Relaxed surfaces of SnSr2O4 (P-62m)

Miller indices refer to the conventional cell with roughly a = 10.2 Å, c = 3.4 Å. A slab's termination, or an adsorbate's site, needn't be the most stable one. Unless it was free, the lattice is the bulk crystal's, which may come from another functional.

A (11-21) slab (48 O, 12 Sn and 24 Sr atoms), relaxed in r2SCAN with the first 35 atoms held:
84
Lattice="10.7168 0 0 -3.7754 10.0297 0 0 0 26.6219" pbc="T T F"
O 7.584 2.267 11.344
O 8.621 5.382 11.277
O -0.55 7.896 11.344
O 2 9.964 11.277
Sr 0 0 11.398
Sr 4.922 7.111 11.728
O 1.407 2.032 11.78
Sr 3.512 0.291 11.934
Sr -0.964 3.389 11.934
Sn 7.473 0.512 12.34
Sn 2.677 3.868 12.319
Sn -2.153 7.174 12.34
O 4.281 2.64 12.384
O 0.963 4.937 12.384
Sr 6.414 4.106 12.801
Sr 1.583 7.449 12.801
O 3.79 5.476 13.043
O 9.487 1.04 13.311
O 6.849 6.647 13.271
O 3.808 8.751 13.271
O -2.369 9.245 13.311
O 6.83 1.459 14.082
O 8.639 3.792 14.149
O -1.041 6.907 14.082
O 0.506 9.421 14.149
Sr 1.055 1.525 14.203
Sr 5.977 8.636 14.534
O 2.462 3.557 14.585
Sr 4.567 1.816 14.739
Sr 0.091 4.914 14.739
Sn 8.528 2.037 15.145
Sn 3.733 5.393 15.125
Sn -1.098 8.699 15.145
O 5.336 4.165 15.189
O 2.018 6.461 15.189
O 7.314 0.048 8.36
O 5.844 6.728 8.42
O -1.809 6.436 8.623
Sr 5.721 8.972 8.566
O 7.031 3.842 8.682
O 0.914 8.226 8.677
Sr 8.589 2.203 8.861
Sr 3.965 5.519 8.877
Sr -1.348 8.755 8.912
O 0.457 0.637 9.078
O -0.038 3.394 9.542
Sn 7.277 5.706 9.486
O 3.231 1.148 9.573
Sn 2.489 8.937 9.571
Sn 1.584 2.256 9.697
Sr 0.187 5.939 9.838
Sr 5.368 2.565 10.021
O 2.778 3.897 10.218
O 2.886 7.128 10.339
O 5.636 5.036 10.656
O 7.319 7.81 10.742
O 4.735 9.562 10.815
Sr 7.511 5.664 15.49
Sr 2.722 8.879 15.492
O 4.808 7.048 15.78
O -0.197 2.559 16.093
O 8.593 0.284 16.18
O 2.556 0.755 16.182
O -2.767 8.32 16.203
O 7.822 3.086 16.8
O 0.181 8.364 16.816
Sr 2.272 3.095 17.073
O 3.575 5.128 17.318
O -1.318 5.503 17.251
Sr 5.71 3.678 17.629
Sr 0.081 0.367 17.673
Sr 1.298 6.368 17.708
Sn 3.591 0.006 17.785
O 5.1 1.241 17.773
Sn -1.079 3.556 17.773
Sn 4.753 7.04 17.795
O 3.038 8.037 18.039
O 6.314 5.853 18.139
O 0.754 4.086 18.38
Sr -2.566 7.344 18.447
Sr 7.644 0.349 18.451
O 5.802 8.589 18.542
O 9.347 1.968 18.902
O -1.606 9.676 19.015

A (10-10) slab (24 O, 6 Sn and 12 Sr atoms), relaxed in r2SCAN:
42
Lattice="3.3629 0 0 0 10.1755 0 0 0 32.2642" pbc="T T F"
O 1.681 7.554 7.925
O 0 0.089 8.277
Sn 0 8.369 8.827
Sr 1.681 1.529 8.884
Sr 1.681 5.291 9.071
O 0 3.414 9.511
O 0 6.712 10.081
O 1.681 9.102 10.28
O 1.681 1.891 11.53
Sn 0 3.413 11.599
O 1.681 4.653 11.614
Sr 0 10.17 11.646
Sr 1.681 7.089 11.869
O 1.681 9.287 13.384
O 0 3.272 13.621
O 0 6.787 13.696
Sr 1.681 1.582 14.408
Sr 1.681 5.066 14.678
Sn 0 8.52 14.738
O 0 0.162 15.622
O 1.681 7.962 15.848
O 1.681 2.874 16.417
O 0 5.25 16.642
Sn 0 3.432 17.526
Sr 1.681 10.154 17.586
Sr 1.681 6.67 17.856
O 0 1.699 18.568
O 0 8.36 18.643
O 1.681 4.199 18.88
Sr 1.681 2.001 20.395
Sr 0 5.082 20.618
O 1.681 9.74 20.65
O 1.681 6.979 20.734
Sn 0 8.501 20.666
O 1.681 4.014 21.984
O 0 1.624 22.183
O 0 8.502 22.753
Sr 1.681 0.203 23.193
Sn 0 3.281 23.438
Sr 1.681 6.617 23.38
O 0 5.177 23.987
O 1.681 2.466 24.339

A (11-21) slab (48 O, 12 Sn and 24 Sr atoms), relaxed in r2SCAN with the first 33 atoms held:
84
Lattice="10.7168 0 0 -3.7754 10.0297 0 0 0 25.8506" pbc="T T F"
O 1.407 2.032 11.008
Sr 4.922 7.111 10.957
Sr 3.512 0.291 11.163
Sr -0.964 3.389 11.163
Sn 2.677 3.868 11.548
Sn 7.473 0.512 11.568
O 4.281 2.64 11.612
O 0.963 4.937 11.612
Sn -2.153 7.174 11.568
Sr 6.414 4.106 12.029
Sr 1.583 7.449 12.029
O 3.79 5.476 12.271
O 9.487 1.04 12.54
O 6.849 6.647 12.5
O 3.808 8.751 12.5
O -2.369 9.245 12.54
O 6.83 1.459 13.311
O -1.041 6.907 13.311
Sr 1.055 1.525 13.432
O 8.639 3.792 13.378
O 0.506 9.421 13.378
O 2.462 3.557 13.814
Sr 5.977 8.636 13.762
Sr 4.567 1.816 13.968
Sr 0.091 4.914 13.968
Sn 8.528 2.037 14.374
O 5.336 4.165 14.418
Sn 3.733 5.393 14.354
O 2.018 6.461 14.418
Sn -1.098 8.699 14.374
Sr 7.469 5.63 14.835
Sr 2.638 8.974 14.835
O 4.845 7.001 15.077
O 7.683 6.945 7.348
O 3.793 9.637 7.348
O 7.236 3.759 7.891
O 0.969 8.096 7.891
Sr 6.017 8.694 7.915
Sr 3.779 5.46 8.018
Sr 8.642 1.895 8.19
Sr -1.271 8.755 8.19
O 0.405 0.586 8.364
O 3.2 1.154 8.707
O -0.047 3.401 8.707
Sn 7.404 5.562 8.724
Sn 2.597 8.888 8.724
Sn 1.539 2.223 8.941
Sr 5.333 2.507 9.287
Sr 0.467 5.874 9.287
O 2.723 3.934 9.367
O 5.552 5.246 9.466
O 2.953 7.044 9.466
O 7.291 7.758 9.927
O 4.692 9.556 9.927
O 5.76 0.02 10.278
O -2.011 5.398 10.278
O 7.544 2.257 10.483
O -0.545 7.856 10.483
Sr 6.909 9.984 10.756
O 2.511 0.703 15.21
O -0.226 2.598 15.21
O 8.694 0.257 15.287
O -2.822 8.227 15.287
O 7.801 3.104 15.968
O 0.156 8.394 15.968
O 5.582 0.731 16.253
O -1.282 5.481 16.253
Sr 2.169 3.134 16.459
O 3.541 5.117 16.477
Sr 0.208 0.3 16.926
Sn 3.732 0.217 16.959
Sr 5.593 3.449 16.97
Sn -1.111 3.569 16.959
Sr 1.258 6.449 16.97
Sn 4.793 6.926 17.078
O 6.345 5.709 17.334
O 3.108 7.95 17.334
Sr 7.714 0.247 17.619
Sr -2.486 7.306 17.619
O 3.741 2.053 17.702
O 0.604 4.225 17.702
O 5.888 8.507 17.702
O 9.389 1.92 18.006
O -1.511 9.464 18.006

A (10-11) slab (48 O, 12 Sn and 24 Sr atoms), relaxed in r2SCAN with the first 34 atoms held:
84
Lattice="10.1755 0 0 5.0877 9.4321 0 0 0 28.8227" pbc="T T F"
Sr 5.088 4.543 12.085
Sr 8.604 4.342 12.162
O 8.485 8.904 12.221
O 11.964 8.746 12.281
O 11.101 3.296 12.561
Sn 6.796 7.867 12.616
O 4.99 7.019 12.94
Sr 3.143 1.799 13.132
O 5.527 1.799 13.132
O 8.324 1.799 13.132
O 10.078 6.01 13.325
Sn 11.884 5.162 13.648
O 0.926 0.301 13.704
O 3.397 4.125 14.044
O 6.876 4.283 13.984
Sr 13.692 8.688 14.103
Sr 10.175 8.486 14.18
O 7.412 7.469 14.568
Sn 6.759 2.398 14.703
Sr 10.175 2.398 14.703
O 12.5 6.759 14.839
Sr 5.088 5.742 15.227
Sr 8.604 5.541 15.304
O 6.876 0.513 15.423
O 3.397 0.671 15.362
O 11.101 4.495 15.703
Sn 6.796 9.066 15.758
O 4.99 8.218 16.082
Sr 3.143 2.998 16.274
O 5.527 2.998 16.274
O 8.324 2.998 16.274
O 10.078 7.209 16.467
O 0.926 1.5 16.846
Sn 11.884 6.361 16.79
O 7.041 1.711 7.631
O 7.309 4.957 8.391
O 7.295 8.156 8.422
Sr 0.251 0.019 8.533
Sn 6.864 0.158 8.763
Sr 8.792 3.254 8.769
Sr 5.436 3.425 8.916
O 11.952 7.686 8.964
Sn 6.797 6.532 9.446
O 11.17 2.071 9.57
O 4.998 5.753 9.777
Sr 3.098 0.461 10.012
O 8.443 0.558 9.981
O 5.469 0.743 10.064
O 10.153 4.723 10.131
O 3.464 2.984 10.634
Sn 11.822 3.816 10.668
O 5.93 8.571 10.73
O 7.02 3.022 10.755
Sr 13.744 7.4 10.83
Sr 10.317 7.104 11.029
O 7.627 6.379 11.279
O 12.47 5.529 11.641
Sn 6.795 1.235 11.703
Sr 10.126 1.159 11.657
O 3.434 5.356 17.134
O 6.826 5.558 17.175
Sr 5.092 0.196 17.331
Sr 8.596 0.575 17.28
O 7.427 8.611 17.694
Sr 10.13 3.634 17.9
O 12.527 8.051 17.881
Sn 6.672 3.685 18.018
O 11.094 5.641 18.539
Sr 4.941 6.954 18.472
O 3.456 1.696 18.599
O 6.874 1.698 18.559
Sn 1.642 0.874 18.721
Sr 8.789 6.643 18.694
O 8.289 4.073 19.227
O 15.191 9.414 19.228
O 5.227 4.005 19.382
Sr 2.874 4.398 19.597
O 10.128 8.474 19.635
O 11.204 2.518 19.751
Sn 12.047 8.017 19.9
Sr 5.266 1.556 20.291
O 13.35 6.654 20.336
Sr 8.874 1.829 20.469
O 7.255 0.205 21.007

A (22-41) slab (72 O, 18 Sn and 36 Sr atoms), relaxed in r2SCAN with the first 46 atoms held:
126
Lattice="12.1975 0 0 -0.5356 12.1857 0 0 0 27.5728" pbc="T T F"
O 11.58 9.427 11.758
O 8.909 11.983 11.758
O 9.246 2.739 11.916
O 2.331 9.358 11.916
Sr 10.735 6.968 12.091
Sr 6.49 11.03 12.091
Sn 11.202 3.239 12.439
Sn 6.988 7.302 12.41
O 8.429 8.808 12.441
Sn 2.744 11.333 12.439
O 8.397 5.856 12.503
O 5.482 8.646 12.503
O 5.408 5.651 12.644
Sr 11.278 11.785 12.569
O 3.554 1.395 12.83
O 1.237 3.612 12.83
Sr 7.258 3.647 12.867
Sr 3.325 7.411 12.867
O 6.543 1.245 13.028
O 0.956 6.591 13.028
Sr 3.709 3.875 13.106
O 11.299 1.735 13.786
O 1.237 11.364 13.786
O 11.101 4.677 13.945
O 4.185 11.296 13.945
Sr 8.88 0.782 14.12
Sr 0.392 8.906 14.12
Sn 8.843 9.24 14.439
Sn 5.134 1.085 14.468
Sn 0.859 5.177 14.468
O 10.252 7.794 14.532
O 7.336 10.584 14.532
O 10.284 10.746 14.47
Sr 1.471 1.537 14.598
O 7.263 7.589 14.673
O 5.408 3.332 14.858
O 3.092 5.549 14.858
Sr 9.112 5.585 14.896
Sr 5.179 9.349 14.896
O 8.397 3.182 15.057
Sr 5.563 5.813 15.135
O 2.811 8.529 15.057
O 3.627 1.116 15.815
O 0.956 3.673 15.815
O 6.575 1.048 15.974
O 0.758 6.615 15.974
O -0.201 6.528 7.358
O 5.604 11.458 7.524
O 8.112 5.246 7.974
Sr 7.016 3.177 8.116
Sr 2.374 6.833 8.222
Sr 7.571 7.383 8.293
O 4.767 2.055 8.409
Sr 11.402 4.192 8.367
O 4.521 5.017 8.378
O 1.634 4.499 8.548
Sr 3.335 11.869 8.476
O 2.02 1.632 8.625
Sn 3.268 3.335 8.614
Sn 11.36 7.807 8.632
Sn 7.136 11.536 8.672
Sr 0.031 0.1 8.809
O 11.604 9.78 8.838
O 9.134 11.88 8.801
O 2.431 9.413 8.947
O 9.475 2.729 8.959
O 9.667 7.473 9.567
O 7.011 9.821 9.653
O 7.432 0.886 9.931
O 0.577 7.46 10.003
Sr 8.779 4.886 10.241
Sr 4.561 9.017 10.232
Sn 9.468 1.334 10.41
Sn 5.092 5.368 10.377
O 6.499 6.889 10.352
Sn 0.972 9.525 10.425
O 6.463 3.893 10.475
O 3.543 6.674 10.459
Sr 9.406 9.848 10.518
O 11.576 1.574 10.735
O 3.542 3.68 10.669
O 1.122 11.604 10.698
Sr 5.354 1.67 10.888
O 11.267 4.626 10.885
O 4.117 11.465 10.888
Sr 1.404 5.34 10.975
Sr 1.785 1.845 11.065
Sr 10.734 2.655 16.2
Sr 2.241 10.893 16.316
O 9.701 0.407 16.495
O 0.386 0.553 16.475
Sn 6.952 2.986 16.456
Sn 2.698 7.162 16.544
O 7.331 5.165 16.625
O 9.081 9.426 16.64
O -0.054 9.838 16.558
Sn 10.589 11.147 16.58
Sr 3.427 3.497 16.681
O 4.91 7.48 16.828
Sr 11.031 7.701 16.975
Sr 7.081 11.244 17.06
O 10.306 5.267 17.249
Sr 7.428 7.639 17.202
O 4.554 10.619 17.229
O 5.543 3.274 17.84
O 2.892 5.622 17.812
O 8.529 2.955 17.905
O 2.513 8.707 17.88
Sr 0.65 4.602 18.161
Sn 8.632 4.875 18.209
Sn 0.971 1.174 18.326
Sr 5.08 0.784 18.38
Sn 4.613 8.976 18.396
O 2.209 2.69 18.506
O 6.649 9.266 18.525
O 11.596 2.368 18.602
O 10.517 11.269 18.672
O 1.64 11.873 18.729
O 7.295 0.309 19.008
Sr 9.49 1.06 19.058
Sr 5.023 5.685 19.122
Sr 0.518 9.725 19.077
O 10.886 8.23 19.235
O 7.662 6.136 19.273
Sr 9.026 9.482 19.477
O 4.483 7.787 19.902

A (10-11) slab (96 O, 24 Sn and 48 Sr atoms), relaxed in r2SCAN with the first 62 atoms held:
168
Lattice="10.1755 0 0 0 18.8642 0 0 0 27.9677" pbc="T T F"
O 3.397 2.926 11.754
Sr 3.516 7.489 11.812
O 8.485 12.358 11.754
Sr 8.604 16.921 11.812
Sr 0 7.287 11.889
Sr 5.088 16.719 11.889
O 7.412 6.27 12.277
O 2.324 15.702 12.277
Sr 0 1.199 12.413
Sn 6.759 1.199 12.413
Sn 1.671 10.631 12.413
Sr 5.088 10.631 12.413
O 2.324 5.56 12.548
O 7.412 14.992 12.548
Sr 5.088 4.543 12.937
Sr 0 13.975 12.937
Sr 8.604 4.342 13.013
Sr 3.516 13.774 13.013
O 1.788 8.746 13.132
O 8.485 8.904 13.072
O 6.876 18.178 13.132
O 3.397 18.336 13.072
O 0.926 3.296 13.412
O 6.013 12.729 13.412
Sn 6.796 7.867 13.468
Sn 1.708 17.299 13.468
O 4.99 7.019 13.791
O 10.078 16.451 13.791
Sr 3.143 1.799 13.984
O 5.527 1.799 13.984
O 8.324 1.799 13.984
O 0.439 11.231 13.984
O 3.236 11.231 13.984
Sr 8.231 11.231 13.984
O 10.078 6.01 14.176
O 4.99 15.443 14.176
Sn 1.708 5.162 14.5
Sn 6.796 14.594 14.5
O 0.926 0.301 14.555
O 6.013 9.733 14.555
O 6.876 4.283 14.835
O 1.788 13.715 14.835
O 3.397 4.125 14.896
O 8.485 13.557 14.896
Sr 0 8.486 15.031
Sr 3.516 8.688 14.954
Sr 5.088 17.918 15.031
Sr 8.604 18.12 14.954
O 7.412 7.469 15.419
O 2.324 16.901 15.419
Sr 0 2.398 15.555
Sn 6.759 2.398 15.555
Sn 1.671 11.83 15.555
Sr 5.088 11.83 15.555
O 2.324 6.759 15.69
O 7.412 16.191 15.69
Sr 5.088 5.742 16.078
Sr 0 15.174 16.078
O 3.397 0.671 16.214
Sr 8.604 5.541 16.155
O 8.485 10.103 16.214
Sr 3.516 14.973 16.155
Sr 4.951 9.7 7.628
O 5.366 12.056 7.586
Sr 2.912 17.755 7.554
O 5.207 17.716 7.833
O 10.094 3.609 7.876
O 2.702 10.304 8.097
O 2.082 0.976 8.157
O 8.277 18.216 8.185
Sn 1.559 2.821 8.483
O 8.636 11.263 8.534
Sr 8.752 15.973 8.526
O 6.498 1.743 8.607
Sr 3.837 6.222 8.611
Sn 6.976 12.217 8.64
O 0.861 16.882 8.621
O 3.036 4.03 8.725
Sr 9.55 5.879 8.767
O 5.607 7.824 8.772
Sr 5.141 15.525 8.896
Sn 6.52 18.67 9.051
O 2.267 14.272 9.229
Sr 10.128 0.089 9.273
O 7.289 5.113 9.272
O 7.384 14.011 9.314
Sr 8.292 2.919 9.579
O 1.877 7.424 9.585
Sn 1.889 9.374 9.57
Sr 3.586 12.428 9.621
Sr 5.154 3.232 9.867
Sr 0.043 12.806 9.853
O 3.403 16.965 9.894
O 8.519 7.621 9.987
O 6.8 16.828 10.046
Sn 6.668 6.767 10.319
Sn 1.685 15.929 10.261
O 1 2.283 10.4
O 6.119 11.594 10.379
O 9.997 15.136 10.633
O 4.864 5.771 10.672
Sr 8.115 9.84 10.657
O 0.431 10.027 10.736
Sr 3.1 0.394 10.767
O 5.464 0.493 10.885
O 0.047 4.876 10.912
O 3.193 9.993 10.986
O 4.979 14.112 10.97
O 8.359 0.741 11.054
Sn 6.786 13.406 11.493
O 0.927 18.021 11.538
Sn 1.676 3.925 11.568
O 6.019 8.539 11.623
O 1.809 12.434 11.561
O 6.82 3.104 11.713
O 0.931 4.49 16.344
O 1.733 9.926 16.255
O 6.896 0.595 16.407
Sn 6.764 9.105 16.399
O 6.015 13.873 16.429
Sn 1.699 18.487 16.474
O 3.271 12.289 16.914
O 8.28 3.036 16.982
O 10.067 17.781 16.998
O 5.135 8.153 17.056
O 0.376 12.536 17.083
O 5.519 3.003 17.231
Sr 8.187 12.636 17.201
Sr 3.027 3.189 17.311
O 9.951 7.258 17.296
O 4.909 16.758 17.335
O 1.032 1.435 17.588
Sn 1.581 6.262 17.649
O 6.087 10.747 17.568
Sn 6.772 15.964 17.707
O 1.712 15.065 17.922
O 3.431 5.408 17.981
Sr 5.131 0.223 18.115
Sr 0.066 9.797 18.1
O 8.49 14.928 18.073
Sr 8.673 0.601 18.347
Sn 6.977 3.655 18.397
O 6.965 5.605 18.383
Sr 3.205 10.11 18.388
O 2.201 7.916 18.696
Sr 5.041 12.94 18.695
O 7.355 17.621 18.738
O 2.296 17.882 18.654
Sn 1.432 13.224 18.917
Sr 0.053 16.368 19.071
O 0.519 5.205 19.196
Sr 4.462 7.15 19.201
O 8.124 8.999 19.242
Sn 1.888 0.812 19.328
O 5.948 15.012 19.346
O 3.548 1.766 19.433
Sr 8.925 6.808 19.356
O 1.41 11.286 19.361
Sr 3.664 15.92 19.441
Sn 6.647 10.209 19.485
O 7.169 12.053 19.81
O 3.189 13.678 19.783
O 7.79 2.725 19.87
O 5.007 9.42 20.092
O 0.119 14.178 20.135
Sr 10.039 3.329 20.339
O 0.278 0.973 20.382
Sr 7.999 14.138 20.414
